Relaxed structures: R-3m B13C2(01-12) on Pm-3m MgAu(110)

3 cells of B13C2(01-12) on 6 of MgAu(110), with [2-1-10] along [1-11]; the film is strained by +2.6% and −0.2% in the plane and −1.2% along its normal. The learned potential PET-MAD placed the film on the substrate, for up to three pairs of terminations. DFT then relaxed up to 6 Å on each side of the interface, with the rest of the substrate held and the rest of the film rigid, and the same atoms of each slab alone.

The interface (30 Au, 117 B, 18 C and 30 Mg atoms), relaxed in r2SCAN+rVV10:
195
Lattice="3.2533 4.6009 0 -13.0132 9.2018 0 0 0 34.56" pbc="T T F"
Mg -0.001 0 6.649
Mg -6.507 4.601 6.649
Mg -3.254 4.601 6.649
Mg -0.001 4.601 6.649
Mg -9.76 9.202 6.649
Mg -6.507 9.202 6.649
Au -1.626 2.298 6.813
Au -8.133 6.899 6.813
Au -4.88 6.899 6.813
Au -1.626 6.899 6.813
Au -11.386 11.5 6.813
Au -8.133 11.5 6.813
Mg -0.002 2.301 9.009
Au -4.883 4.6 9.005
Au -1.63 4.6 9.005
Au 1.623 4.6 9.005
Mg -6.508 6.902 9.009
Mg -3.255 6.902 9.009
Mg -0.002 6.902 9.009
Au -11.39 9.201 9.005
Au -8.136 9.201 9.005
Au -4.883 9.201 9.005
Mg -9.762 11.503 9.009
Mg -6.508 11.503 9.009
Mg 0 0 11.301
Au -1.627 2.3 11.301
Au 1.627 2.3 11.301
Mg -6.507 4.601 11.301
Mg -3.253 4.601 11.301
Mg 0 4.601 11.301
Au -8.133 6.901 11.301
Au -4.88 6.901 11.301
Au -1.627 6.901 11.301
Mg -9.76 9.202 11.301
Mg -6.507 9.202 11.301
Au -8.133 11.502 11.301
Au -11.603 9.056 13.433
Mg 0.113 2.316 13.509
Au -4.774 4.519 13.546
Mg -6.666 6.733 13.578
Mg 0.038 6.819 13.628
Mg -9.753 6.936 13.584
Au -7.976 9.196 13.556
Mg -9.776 11.337 13.625
Au -1.54 4.539 13.748
Mg -3.082 6.868 13.669
Au 1.741 4.575 13.823
Au -4.993 9.035 13.839
Au -4.982 6.549 15.509
Au -9.976 9.178 15.531
Au -1.378 2.122 15.66
Au 1.684 2.489 15.967
Au -8.607 6.419 15.988
Mg -3.095 4.25 16.114
Mg 0.072 4.72 16.197
Mg -3.376 8.975 16.173
Mg -7.963 10.848 16.42
Mg -12.575 8.904 16.526
Au -1.866 6.848 16.641
Mg -6.194 8.395 16.872
B -5.403 6.033 17.623
B -1.16 2.969 17.675
B -9.811 9.122 17.66
B -0.468 1.449 17.897
B 0.564 2.796 17.892
B -4.732 4.414 17.884
B -3.698 5.88 17.883
B -9.07 7.561 17.857
B -8.123 8.993 17.898
C -8.775 11.872 18.141
C -0.119 5.688 18.196
C -4.425 8.756 18.197
B -0.319 4.17 18.628
B -6.304 4.873 18.627
B -10.647 7.935 18.635
B -2.023 1.796 18.663
B -4.6 7.224 18.659
B -9.005 10.336 18.653
B 0.932 1.482 19.043
B -1.104 6.386 18.974
B -7.712 7.66 19.04
B -9.722 12.479 19.027
B -1.977 3.548 19.135
B -3.384 4.562 19.075
B -6.264 6.634 19.096
B -5.314 9.456 19.083
B -10.639 9.697 19.113
B 0.973 3.265 19.547
B -9.374 7.029 19.54
B -0.746 0.867 19.553
B -5.052 3.965 19.571
B -3.353 6.337 19.573
B -7.704 9.444 19.573
C 2.372 3.924 19.941
C -6.29 10.093 19.943
C -1.958 7.018 19.963
B -0.609 3.689 20.342
B -5.98 5.309 20.348
B -10.312 8.37 20.338
B -1.654 2.228 20.356
B -4.93 6.781 20.353
B -9.285 9.853 20.355
B 0.145 2.049 20.564
B -4.187 5.139 20.584
B -8.513 8.21 20.569
B -1.323 6.562 21.377
B -5.658 9.633 21.381
B -9.998 12.693 21.377
B -0.566 4.925 21.592
B 0.464 6.392 21.602
B -4.905 7.991 21.592
B -3.864 9.471 21.59
B -9.241 11.061 21.597
B -8.204 12.532 21.598
C 0.813 1.601 21.965
C -3.521 4.667 21.974
C -7.859 7.737 21.966
B -3.711 3.126 22.399
B -2.126 5.356 22.395
B -8.049 6.193 22.399
B -6.464 8.423 22.395
B -12.386 9.26 22.399
B -10.802 11.49 22.395
B 0.781 5.081 22.798
B -3.557 8.149 22.798
B -7.894 11.216 22.798
B -0.115 2.258 22.855
B 2.227 4.045 22.918
B -4.452 5.325 22.855
B -2.111 7.112 22.918
B -8.79 8.392 22.855
B -6.449 10.179 22.918
B -2.458 2.241 23.322
B -0.874 4.463 23.318
B -6.795 5.309 23.322
B -5.211 7.53 23.318
B -11.133 8.376 23.322
B -9.549 10.598 23.318
C -1.059 2.922 23.724
C -5.397 5.989 23.724
C -9.735 9.057 23.724
B -1.802 5.788 24.114
B -0.76 7.271 24.115
B -6.139 8.855 24.114
B -5.097 10.338 24.115
B -10.477 11.923 24.114
B -9.435 13.405 24.115
B -0.007 5.632 24.333
B -4.345 8.699 24.333
B -8.683 11.766 24.333
B -0.418 2.468 25.129
B -4.756 5.535 25.129
B -9.094 8.602 25.129
B 0.359 0.822 25.352
B 1.395 2.284 25.352
B -3.978 3.889 25.352
B -2.942 5.351 25.352
B -8.316 6.956 25.352
B -7.28 8.418 25.352
C 0.663 5.159 25.718
C -3.674 8.226 25.718
C -8.012 11.293 25.718
B -1.233 1.249 26.116
B 0.462 3.646 26.112
B -5.571 4.317 26.116
B -3.876 6.713 26.112
B -9.909 7.384 26.116
B -8.214 9.781 26.112
B -1.228 3.041 26.644
B -2.626 4.031 26.582
B -5.566 6.108 26.644
B -6.964 7.099 26.582
B -9.903 9.175 26.644
B -11.301 10.166 26.582
B -0.189 5.757 26.718
B -4.527 8.824 26.718
B -8.864 11.892 26.718
B 0.044 0.334 27.086
B 1.749 2.744 27.086
B -4.294 3.401 27.086
B -2.589 5.811 27.086
B -8.632 6.468 27.086
B -6.927 8.879 27.086
C -1.242 6.502 27.292
C -5.579 9.569 27.292
C -9.917 12.636 27.292
B -0.772 1.735 27.713
B 0.158 3.051 27.708
B -5.11 4.802 27.713
B -4.18 6.118 27.708
B -9.448 7.869 27.713
B -8.518 9.185 27.708
B 0.832 1.588 27.945
B -3.506 4.655 27.945
B -7.844 7.722 27.945

The strained slab of R-3m B13C2(01-12) alone (117 B and 18 C atoms), relaxed in r2SCAN+rVV10:
135
Lattice="3.2533 4.6009 0 -13.0132 9.2018 0 0 0 24" pbc="T T F"
B -1.036 2.897 6.854
B -5.374 5.964 6.854
B -9.711 9.031 6.854
B -0.368 1.451 7.089
B 0.551 2.749 7.088
B -4.705 4.518 7.089
B -3.787 5.816 7.088
B -9.043 7.585 7.089
B -8.125 8.884 7.088
C -0.054 5.654 7.489
C -4.391 8.721 7.489
C -8.729 11.788 7.489
B -1.962 1.753 7.718
B -0.265 4.152 7.716
B -6.299 4.82 7.718
B -4.603 7.219 7.716
B -10.637 7.887 7.718
B -8.94 10.286 7.716
B -1.119 6.407 8.095
B -5.457 9.475 8.095
B -9.794 12.542 8.095
B 1.002 1.456 8.186
B -1.929 3.529 8.236
B -3.336 4.524 8.186
B -6.267 6.596 8.236
B -7.673 7.591 8.186
B -10.604 9.664 8.236
B -0.666 0.836 8.687
B 1.032 3.235 8.687
B -5.003 3.903 8.687
B -3.306 6.302 8.687
B -9.341 6.97 8.687
B -7.643 9.37 8.687
C 2.386 3.928 9.121
C -1.952 6.995 9.121
C -6.289 10.063 9.121
B -1.641 2.207 9.477
B -0.585 3.699 9.476
B -5.979 5.274 9.477
B -4.923 6.766 9.476
B -10.316 8.341 9.477
B -9.26 9.833 9.476
B 0.188 2.032 9.701
B -4.15 5.099 9.701
B -8.487 8.167 9.701
B -1.309 6.541 10.537
B -5.647 9.608 10.537
B -9.985 12.676 10.537
B -0.557 4.891 10.728
B 0.495 6.386 10.729
B -4.895 7.958 10.728
B -3.842 9.453 10.729
B -9.233 11.026 10.728
B -8.18 12.52 10.729
C 0.828 1.581 11.107
C -3.51 4.648 11.107
C -7.848 7.715 11.107
B -3.698 3.104 11.544
B -2.113 5.334 11.541
B -8.035 6.171 11.544
B -6.451 8.402 11.541
B -12.373 9.239 11.544
B -10.789 11.469 11.541
B 0.794 5.06 11.944
B -3.543 8.127 11.944
B -7.881 11.194 11.944
B -0.101 2.236 12
B -4.439 5.304 12
B -8.777 8.371 12
B 2.24 4.023 12.064
B -2.098 7.09 12.064
B -6.436 10.158 12.064
B -2.445 2.22 12.468
B -0.861 4.442 12.464
B -6.782 5.287 12.468
B -5.198 7.509 12.464
B -11.12 8.354 12.468
B -9.536 10.576 12.464
C -1.046 2.901 12.869
C -5.384 5.968 12.869
C -9.722 9.035 12.869
B -1.789 5.767 13.26
B -0.747 7.249 13.26
B -6.126 8.834 13.26
B -5.084 10.317 13.26
B -10.464 11.901 13.26
B -9.422 13.384 13.26
B 0.006 5.61 13.479
B -4.332 8.678 13.479
B -8.67 11.745 13.479
B -0.405 2.446 14.275
B -4.743 5.513 14.275
B -9.08 8.581 14.275
B 0.372 0.8 14.498
B 1.408 2.263 14.497
B -3.965 3.868 14.498
B -2.929 5.33 14.497
B -8.303 6.935 14.498
B -7.267 8.397 14.497
C 0.676 5.137 14.863
C -3.661 8.204 14.863
C -7.999 11.272 14.863
B -1.22 1.228 15.262
B 0.475 3.625 15.258
B -5.558 4.295 15.262
B -3.863 6.692 15.258
B -9.896 7.363 15.262
B -8.201 9.759 15.258
B -2.613 4.01 15.728
B -6.951 7.077 15.728
B -11.288 10.145 15.728
B -1.215 3.02 15.789
B -5.553 6.087 15.789
B -9.89 9.154 15.789
B -0.176 5.736 15.864
B -4.513 8.803 15.864
B -8.851 11.87 15.864
B 0.057 0.313 16.232
B 1.762 2.723 16.231
B -4.281 3.38 16.232
B -2.576 5.79 16.231
B -8.619 6.447 16.232
B -6.914 8.857 16.231
C -1.228 6.48 16.437
C -5.566 9.547 16.437
C -9.904 12.615 16.437
B -0.759 1.713 16.859
B 0.171 3.029 16.854
B -5.097 4.78 16.859
B -4.167 6.097 16.854
B -9.435 7.848 16.859
B -8.505 9.164 16.854
B 0.845 1.566 17.091
B -3.493 4.633 17.091
B -7.831 7.701 17.091

The interface (30 Au, 117 B, 18 C and 30 Mg atoms), relaxed in r2SCAN+rVV10:
195
Lattice="3.2533 4.6009 0 -13.0132 9.2018 0 0 0 34.56" pbc="T T F"
Mg -0.001 0 6.631
Mg -6.507 4.601 6.631
Mg -3.254 4.601 6.631
Mg -0.001 4.601 6.631
Mg -9.76 9.202 6.631
Mg -6.507 9.202 6.631
Au -1.626 2.298 6.795
Au -8.133 6.899 6.795
Au -4.88 6.899 6.795
Au -1.626 6.899 6.795
Au -11.386 11.5 6.795
Au -8.133 11.5 6.795
Mg -0.002 2.301 8.991
Au -4.883 4.6 8.987
Au -1.63 4.6 8.987
Au 1.623 4.6 8.987
Mg -6.508 6.902 8.991
Mg -3.255 6.902 8.991
Mg -0.002 6.902 8.991
Au -11.39 9.201 8.987
Au -8.136 9.201 8.987
Au -4.883 9.201 8.987
Mg -9.762 11.503 8.991
Mg -6.508 11.503 8.991
Mg 0 0 11.283
Au -1.627 2.3 11.283
Au 1.627 2.3 11.283
Mg -6.507 4.601 11.283
Mg -3.253 4.601 11.283
Mg 0 4.601 11.283
Au -8.133 6.901 11.283
Au -4.88 6.901 11.283
Au -1.627 6.901 11.283
Mg -9.76 9.202 11.283
Mg -6.507 9.202 11.283
Au -8.133 11.502 11.283
Au -1.584 4.734 13.534
Au -8.139 9.115 13.464
Au -4.939 9.266 13.53
Mg -0.101 2.319 13.593
Au 1.705 4.535 13.62
Mg -6.503 6.804 13.648
Mg -3.005 7.142 13.561
Au -11.511 9.189 13.562
Mg -9.734 11.443 13.554
Mg -6.623 11.468 13.58
Mg -3.164 2.431 13.736
Au -4.574 4.83 13.871
Au -4.618 7.408 15.565
Mg -9.796 9.058 15.625
Au 1.623 2.297 15.679
Mg 0.137 4.75 15.727
Au -8.356 6.767 15.798
Mg -6.785 9.101 15.852
Au -1.644 7.152 16.003
Mg -9.601 13.639 16.137
Au -1.341 2.058 16.361
Au -7.827 11.402 16.525
Mg -3.795 5.075 16.654
B -6.701 7.024 17.325
Mg -3.555 9.296 17.288
B -1.426 5.172 17.401
B -10.908 10.136 17.419
B -9.903 11.56 17.39
B -2.239 3.75 17.547
B -5.663 8.272 17.626
B -0.567 3.799 17.744
B -5.07 6.769 17.709
B -9.276 10.004 17.715
B -0.866 0.64 18.344
B -1.92 8.036 18.286
B -6.393 11.241 18.326
B -7.9 6.509 18.502
B -12.115 9.654 18.539
B -9.9 12.831 18.515
B -3.474 3.293 18.575
B -1.253 6.469 18.571
B -5.648 9.667 18.555
C 0.233 3.274 18.949
C -4.168 6.141 18.854
C -8.538 9.353 18.927
B 1.583 4.005 19.332
B -4.387 4.646 19.324
B -2.819 6.921 19.325
B -8.764 7.822 19.316
B -0.02 1.748 19.38
B -7.175 10.075 19.373
B -5.121 6.997 19.603
B -4.261 9.787 19.736
B -0.773 3.876 19.82
B 1.565 5.728 19.843
B 0.087 6.642 19.79
B -2.819 8.705 19.764
B -9.452 10.034 19.837
B -7.155 11.847 19.82
B -8.561 12.904 19.752
B -7.463 6.943 20.227
B -10.204 12.297 20.243
B -3.159 3.805 20.269
B -1.583 6.05 20.277
B -5.906 9.184 20.264
B -11.793 10.052 20.275
C -1.773 4.509 20.643
C -6.032 7.612 20.584
C -10.402 10.753 20.638
B -4.727 4.283 21.038
B -9.03 7.389 21.04
B -2.523 7.396 21.037
B -0.344 1.271 21.069
B 1.865 4.396 21.057
B -6.832 10.508 21.06
B -0.721 7.234 21.275
B -5.021 10.341 21.263
B -9.347 13.437 21.269
B -1.101 4.109 22.049
B -5.439 7.176 22.049
B -9.776 10.244 22.049
B -0.338 2.481 22.291
B 0.698 3.927 22.292
B -4.676 5.548 22.291
B -3.64 6.994 22.292
B -9.013 8.615 22.291
B -7.978 10.062 22.292
C -0.024 6.798 22.668
C -4.361 9.865 22.668
C -8.699 12.932 22.668
B -1.889 2.89 23.079
B -0.22 5.261 23.083
B -6.227 5.957 23.079
B -4.558 8.328 23.083
B -10.564 9.025 23.079
B -8.896 11.395 23.083
B 1.018 2.616 23.482
B -3.319 5.683 23.482
B -0.962 7.46 23.539
B -7.657 8.75 23.482
B -5.299 10.528 23.539
B -9.637 13.595 23.539
B -1.874 4.646 23.602
B -6.212 7.713 23.602
B -10.549 10.781 23.602
B -0.635 2.017 23.998
B 1.024 4.367 23.999
B -4.973 5.084 23.998
B -3.314 7.434 23.999
B -9.31 8.152 23.998
B -7.651 10.501 23.999
C 2.409 5.075 24.37
C -1.928 8.143 24.37
C -6.266 11.21 24.37
B -1.551 3.339 24.789
B -0.528 4.789 24.787
B -5.888 6.407 24.789
B -4.866 7.856 24.787
B -10.226 9.474 24.789
B -9.204 10.924 24.787
B 0.225 3.171 25.06
B -4.113 6.239 25.06
B -8.451 9.306 25.06
B 3.128 4.569 25.72
B -1.21 7.636 25.72
B -5.548 10.703 25.72
B -2.727 2.89 25.969
B -7.064 5.958 25.969
B -0.494 6.049 25.965
B -11.402 9.025 25.969
B -4.832 9.116 25.965
B -9.17 12.184 25.965
C 0.897 2.698 26.506
C -3.441 5.765 26.506
C -7.779 8.832 26.506
B 0.67 1.138 26.784
B 2.292 3.428 26.779
B -3.667 4.206 26.784
B -2.046 6.495 26.779
B -8.005 7.273 26.784
B -6.384 9.562 26.779
B 2.276 5.171 27.108
B -2.062 8.239 27.108
B -6.4 11.306 27.108
B 0.873 6.16 27.175
B -3.465 9.228 27.175
B -7.803 12.295 27.175
B -0.004 3.334 27.468
B -4.341 6.401 27.468
B -8.679 9.468 27.468
B -2.318 3.3 27.599
B -0.745 5.521 27.592
B -6.656 6.367 27.599
B -5.083 8.588 27.592
B -10.994 9.434 27.599
B -9.421 11.655 27.592
C -1.112 4.112 28.001
C -5.45 7.18 28.001
C -9.787 10.247 28.001

The strained slab of R-3m B13C2(01-12) alone (117 B and 18 C atoms), relaxed in r2SCAN+rVV10:
135
Lattice="3.2533 4.6009 0 -13.0132 9.2018 0 0 0 24" pbc="T T F"
B -2.125 3.912 6.719
B -6.463 6.979 6.719
B -10.801 10.046 6.719
B -1.605 5.347 6.93
B -5.943 8.414 6.93
B -10.281 11.481 6.93
B -0.668 3.412 6.953
B -5.005 6.479 6.953
B -9.343 9.546 6.953
B -0.775 0.548 7.759
B -3.417 3.495 7.754
B -5.112 3.616 7.759
B -7.755 6.562 7.754
B -9.45 6.683 7.759
B -1.19 6.664 7.771
B -12.092 9.629 7.754
B -5.527 9.731 7.771
B -9.865 12.799 7.771
C 0.242 3.289 8.092
C -4.096 6.356 8.092
C -8.434 9.423 8.092
B -0.001 1.781 8.592
B 1.554 4 8.595
B -1.01 4.117 8.551
B -4.339 4.848 8.592
B -2.784 7.067 8.595
B -5.348 7.184 8.551
B -8.676 7.915 8.592
B -7.122 10.134 8.595
B -9.686 10.251 8.551
B 0.122 6.791 8.998
B -4.216 9.858 8.998
B -8.554 12.926 8.998
B 1.559 5.785 9.062
B -2.778 8.852 9.062
B -7.116 11.92 9.062
B -3.099 3.951 9.496
B -1.53 6.189 9.519
B -7.437 7.018 9.496
B -5.867 9.256 9.519
B -11.775 10.086 9.496
B -10.205 12.323 9.519
C -1.677 4.621 9.812
C -6.015 7.689 9.812
C -10.353 10.756 9.812
B -0.334 1.342 10.291
B -4.671 4.409 10.291
B 1.862 4.447 10.295
B -9.009 7.476 10.291
B -2.476 7.515 10.295
B -6.814 10.582 10.295
B -0.677 7.365 10.495
B -5.014 10.432 10.495
B -9.352 13.5 10.495
B -1.081 4.199 11.261
B -5.419 7.266 11.261
B -9.757 10.333 11.261
B -0.319 2.57 11.503
B 0.717 4.016 11.503
B -4.656 5.637 11.503
B -3.62 7.084 11.503
B -8.994 8.704 11.503
B -7.958 10.151 11.503
C -0.004 6.887 11.88
C -4.342 9.954 11.88
C -8.68 13.021 11.88
B -1.869 2.979 12.291
B -0.201 5.35 12.294
B -6.207 6.047 12.291
B -4.538 8.418 12.294
B -10.545 9.114 12.291
B -8.876 11.485 12.294
B 1.038 2.705 12.694
B -3.3 5.772 12.694
B -7.637 8.84 12.694
B -1.854 4.736 12.814
B -0.942 7.55 12.75
B -6.192 7.803 12.814
B -5.28 10.617 12.75
B -10.53 10.87 12.814
B -9.618 13.684 12.75
B -0.615 2.107 13.21
B 1.044 4.456 13.21
B -4.953 5.174 13.21
B -3.294 7.524 13.21
B -9.291 8.241 13.21
B -7.632 10.591 13.21
C 2.429 5.165 13.582
C -1.909 8.232 13.582
C -6.247 11.299 13.582
B -1.531 3.429 14.001
B -0.509 4.878 13.999
B -5.869 6.496 14.001
B -4.847 7.946 13.999
B -10.207 9.563 14.001
B -9.184 11.013 13.999
B 0.244 3.261 14.272
B -4.093 6.328 14.272
B -8.431 9.395 14.272
B 3.147 4.658 14.931
B -1.19 7.726 14.931
B -5.528 10.793 14.931
B -2.707 2.98 15.18
B -7.045 6.047 15.18
B -0.475 6.139 15.177
B -11.383 9.114 15.18
B -4.813 9.206 15.177
B -9.15 12.273 15.177
C 0.916 2.787 15.717
C -3.421 5.854 15.717
C -7.759 8.922 15.717
B 0.69 1.228 15.996
B 2.311 3.517 15.991
B -3.648 4.295 15.996
B -2.027 6.584 15.991
B -7.986 7.362 15.996
B -6.364 9.652 15.991
B 2.295 5.261 16.32
B -2.043 8.328 16.32
B -6.38 11.395 16.32
B 0.892 6.25 16.387
B -3.445 9.317 16.387
B -7.783 12.384 16.387
B 0.016 3.423 16.68
B -4.322 6.49 16.68
B -8.66 9.558 16.68
B -2.299 3.389 16.811
B -0.726 5.61 16.804
B -6.636 6.456 16.811
B -5.063 8.677 16.804
B -10.974 9.524 16.811
B -9.401 11.745 16.804
C -1.093 4.202 17.212
C -5.43 7.269 17.212
C -9.768 10.336 17.212

The interface (30 Au, 117 B, 18 C and 30 Mg atoms), relaxed in r2SCAN+rVV10:
195
Lattice="3.2533 4.6009 0 -13.0132 9.2018 0 0 0 34.56" pbc="T T F"
Mg -0.001 0 6.702
Mg -6.507 4.601 6.702
Mg -3.254 4.601 6.702
Mg -0.001 4.601 6.702
Mg -9.76 9.202 6.702
Mg -6.507 9.202 6.702
Au -1.626 2.298 6.865
Au -8.133 6.899 6.865
Au -4.88 6.899 6.865
Au -1.626 6.899 6.865
Au -11.386 11.5 6.865
Au -8.133 11.5 6.865
Mg -0.002 2.301 9.061
Au -4.883 4.6 9.057
Au -1.63 4.6 9.057
Au 1.623 4.6 9.057
Mg -6.508 6.902 9.061
Mg -3.255 6.902 9.061
Mg -0.002 6.902 9.061
Au -11.39 9.201 9.057
Au -8.136 9.201 9.057
Au -4.883 9.201 9.057
Mg -9.762 11.503 9.061
Mg -6.508 11.503 9.061
Mg 0 0 11.353
Au -1.627 2.3 11.353
Au 1.627 2.3 11.353
Mg -6.507 4.601 11.353
Mg -3.253 4.601 11.353
Mg 0 4.601 11.353
Au -8.133 6.901 11.353
Au -4.88 6.901 11.353
Au -1.627 6.901 11.353
Mg -9.76 9.202 11.353
Mg -6.507 9.202 11.353
Au -8.133 11.502 11.353
Mg -0.247 2.175 13.586
Au -1.565 4.639 13.599
Au -4.967 4.682 13.594
Mg -6.366 7.064 13.623
Au -11.384 9.202 13.65
Mg -9.714 11.523 13.62
Mg -3.252 2.314 13.658
Mg -3.23 6.991 13.715
Au -8.21 9.219 13.677
Mg -6.651 11.488 13.651
Au 1.462 4.48 13.792
Au -4.769 9.347 13.796
Au 1.424 2.215 15.509
Mg -3.279 4.679 15.585
Au -8.175 7.051 15.58
Au -1.431 6.811 15.988
Mg -6.453 9.326 16.018
Mg -9.879 13.606 16.015
Mg -6.198 5.071 16.134
Mg -9.816 9.278 16.142
Au -1.865 1.785 16.175
Mg -0.24 4.2 16.166
Au -4.202 7.341 16.373
Au -8.053 11.497 16.461
C -7.096 7.457 17.511
C -11.386 10.427 17.464
C -2.773 4.374 17.58
B -3.031 2.89 17.867
B -5.735 8.174 17.899
B -11.691 8.929 17.922
B -10.098 11.216 17.93
B -1.506 5.112 18.003
B -7.37 6.019 18.036
B 0.636 1.981 18.225
B 1.516 4.799 18.278
B -3.794 5.108 18.268
B -8.101 8.088 18.326
B -10.068 12.974 18.349
B -1.42 6.863 18.372
B -2.815 7.877 18.371
B -5.729 9.892 18.368
B -7.141 10.858 18.449
B -1.709 1.946 18.684
B -0.143 4.232 18.679
B -6.116 5.029 18.713
B -4.514 7.266 18.79
B -10.461 8.09 18.793
B -8.855 10.34 18.762
C -0.321 2.663 19.072
C -9.078 8.794 19.111
C -4.731 5.741 19.157
B -3.275 2.419 19.534
B -7.679 5.442 19.617
B -1.06 5.556 19.59
B -12.027 8.529 19.587
B -5.456 8.589 19.579
B -9.797 11.684 19.58
B 0.72 5.362 19.739
B -3.651 8.433 19.786
B -7.987 11.491 19.809
B 0.295 2.2 20.544
B -4.038 5.261 20.564
B -8.38 8.32 20.564
B -3.268 3.632 20.774
B -2.245 5.104 20.79
B -7.629 6.693 20.796
B -6.591 8.152 20.788
B -11.963 9.764 20.791
B -10.928 11.226 20.787
C 1.353 4.903 21.144
C -2.976 7.967 21.162
C -7.318 11.019 21.174
B -0.507 1.004 21.574
B 1.154 3.352 21.573
B -4.834 4.064 21.578
B -3.183 6.42 21.583
B -9.182 7.132 21.586
B -7.521 9.474 21.582
B -1.937 3.777 22.008
B 0.418 5.564 22.038
B -6.278 6.843 22.011
B -3.92 8.631 22.038
B -10.617 9.911 22.01
B -8.258 11.698 22.038
B -0.495 2.75 22.101
B -4.833 5.817 22.101
B -9.17 8.884 22.101
B -3.595 3.168 22.502
B -1.926 5.548 22.505
B -7.933 6.236 22.502
B -6.263 8.615 22.505
B -12.27 9.303 22.502
B -10.601 11.682 22.505
C -0.527 6.228 22.907
C -4.865 9.296 22.907
C -9.203 12.363 22.907
B -0.168 1.437 23.294
B 0.864 2.886 23.294
B -4.506 4.504 23.294
B -3.473 5.953 23.294
B -8.844 7.571 23.294
B -7.811 9.02 23.294
B -2.718 4.324 23.536
B -7.056 7.391 23.536
B -11.394 10.459 23.536
B 0.12 5.769 24.296
B -4.218 8.836 24.296
B -8.556 11.904 24.296
B -1.329 1.01 24.502
B -5.666 4.077 24.502
B 0.876 4.124 24.498
B -10.004 7.144 24.502
B -3.462 7.191 24.498
B -7.8 10.258 24.498
C -2.094 3.885 24.968
C -6.432 6.952 24.968
C -10.77 10.02 24.968
B -2.263 2.327 25.288
B -0.679 4.561 25.281
B -6.601 5.394 25.288
B -5.017 7.628 25.281
B -10.939 8.462 25.288
B -9.354 10.695 25.281
B 2.242 4.272 25.74
B -2.095 7.339 25.74
B -6.433 10.406 25.74
B -0.663 6.325 25.796
B -5.001 9.393 25.796
B -9.339 12.46 25.796
B -2.829 4.412 26.142
B -7.167 7.479 26.142
B -11.505 10.546 26.142
B -1.01 1.463 26.2
B 0.552 3.667 26.198
B -5.347 4.53 26.2
B -3.786 6.734 26.198
B -9.685 7.597 26.2
B -8.124 9.802 26.198
C 0.314 2.182 26.657
C -4.024 5.249 26.657
C -8.362 8.316 26.657
B -2.595 1.86 27.029
B -6.933 4.927 27.029
B -0.356 5.03 27.021
B -11.271 7.994 27.029
B -4.693 8.097 27.021
B -9.031 11.164 27.021
B 1.339 4.906 27.052
B -2.999 7.973 27.052
B -7.336 11.04 27.052
B 1.084 1.602 27.836
B -3.253 4.669 27.836
B -7.591 7.736 27.836
B -1.623 4.489 27.925
B -5.96 7.557 27.925
B -10.298 10.624 27.925
B -2.548 3.224 27.966
B -6.886 6.291 27.966
B -11.224 9.358 27.966

The strained slab of R-3m B13C2(01-12) alone (117 B and 18 C atoms), relaxed in r2SCAN+rVV10:
135
Lattice="3.2533 4.6009 0 -13.0132 9.2018 0 0 0 24" pbc="T T F"
C -2.669 4.282 6.671
C -7.007 7.349 6.671
C -11.345 10.416 6.671
B -3.123 2.937 7.183
B -1.553 5.156 7.184
B -7.461 6.004 7.183
B -5.891 8.224 7.184
B -11.798 9.071 7.183
B -10.229 11.291 7.184
B 0.622 1.954 7.303
B -3.716 5.021 7.303
B -8.054 8.089 7.303
B -1.457 6.876 7.604
B -5.795 9.943 7.604
B -10.132 13.011 7.604
B 1.524 4.766 7.792
B -2.814 7.832 7.793
B -7.152 10.9 7.793
B -1.815 1.999 8.045
B -0.233 4.236 8.044
B -6.153 5.067 8.045
B -4.57 7.303 8.044
B -10.491 8.134 8.044
B -8.908 10.37 8.045
C -0.374 2.658 8.166
C -4.712 5.725 8.166
C -9.05 8.793 8.166
B -3.384 2.414 8.825
B -7.723 5.481 8.825
B -1.148 5.579 8.825
B -12.06 8.549 8.825
B -5.486 8.646 8.825
B -9.823 11.713 8.825
B 0.622 5.405 9.066
B -3.715 8.472 9.066
B -8.053 11.539 9.066
B 0.258 2.21 9.759
B -4.08 5.277 9.759
B -8.418 8.344 9.759
B -3.323 3.659 10.032
B -2.302 5.106 10.033
B -7.66 6.726 10.032
B -6.639 8.173 10.033
B -11.998 9.793 10.032
B -10.977 11.24 10.033
C 1.321 4.91 10.423
C -3.017 7.977 10.423
C -7.355 11.045 10.423
B -0.553 1.028 10.807
B 1.1 3.37 10.807
B -4.891 4.096 10.807
B -3.238 6.437 10.807
B -9.229 7.163 10.807
B -7.576 9.505 10.807
B -0.551 2.778 11.331
B -1.994 3.805 11.256
B 0.362 5.592 11.267
B -4.888 5.845 11.331
B -6.332 6.872 11.256
B -3.976 8.659 11.267
B -9.226 8.912 11.331
B -10.67 9.939 11.256
B -8.314 11.727 11.267
B -3.651 3.196 11.731
B -1.982 5.576 11.735
B -7.988 6.264 11.731
B -6.319 8.643 11.735
B -12.326 9.331 11.731
B -10.657 11.71 11.735
C -0.583 6.256 12.136
C -4.921 9.324 12.136
C -9.259 12.391 12.136
B -0.224 1.465 12.524
B 0.809 2.914 12.523
B -4.562 4.532 12.524
B -3.529 5.981 12.523
B -8.9 7.599 12.524
B -7.867 9.048 12.523
B -2.774 4.352 12.766
B -7.112 7.42 12.766
B -11.45 10.487 12.766
B 0.064 5.797 13.526
B -4.274 8.865 13.526
B -8.612 11.932 13.526
B -1.385 1.038 13.731
B -5.722 4.105 13.731
B 0.82 4.152 13.728
B -10.06 7.172 13.731
B -3.518 7.219 13.728
B -7.856 10.286 13.728
C -2.15 3.913 14.198
C -6.488 6.981 14.198
C -10.826 10.048 14.198
B -2.319 2.355 14.518
B -0.735 4.589 14.511
B -6.657 5.423 14.518
B -5.072 7.656 14.511
B -10.995 8.49 14.518
B -9.41 10.724 14.511
B 2.186 4.3 14.969
B -0.719 6.353 15.025
B -2.151 7.367 14.969
B -5.057 9.421 15.025
B -6.489 10.434 14.969
B -9.395 12.488 15.025
B -1.065 1.491 15.43
B 0.496 3.695 15.428
B -2.885 4.44 15.371
B -5.403 4.558 15.43
B -3.842 6.763 15.428
B -7.223 7.507 15.371
B -9.741 7.625 15.43
B -8.18 9.83 15.428
B -11.561 10.574 15.371
C 0.258 2.21 15.886
C -4.08 5.277 15.886
C -8.418 8.345 15.886
B -2.651 1.888 16.258
B 1.283 4.934 16.282
B -6.989 4.955 16.258
B -0.411 5.058 16.251
B -11.326 8.022 16.258
B -3.054 8.001 16.282
B -4.749 8.125 16.251
B -7.392 11.068 16.282
B -9.087 11.192 16.251
B 1.028 1.63 17.066
B -3.309 4.697 17.066
B -7.647 7.764 17.066
B -2.604 3.252 17.196
B -1.679 4.518 17.155
B -6.942 6.319 17.196
B -6.016 7.585 17.155
B -11.28 9.387 17.196
B -10.354 10.652 17.155
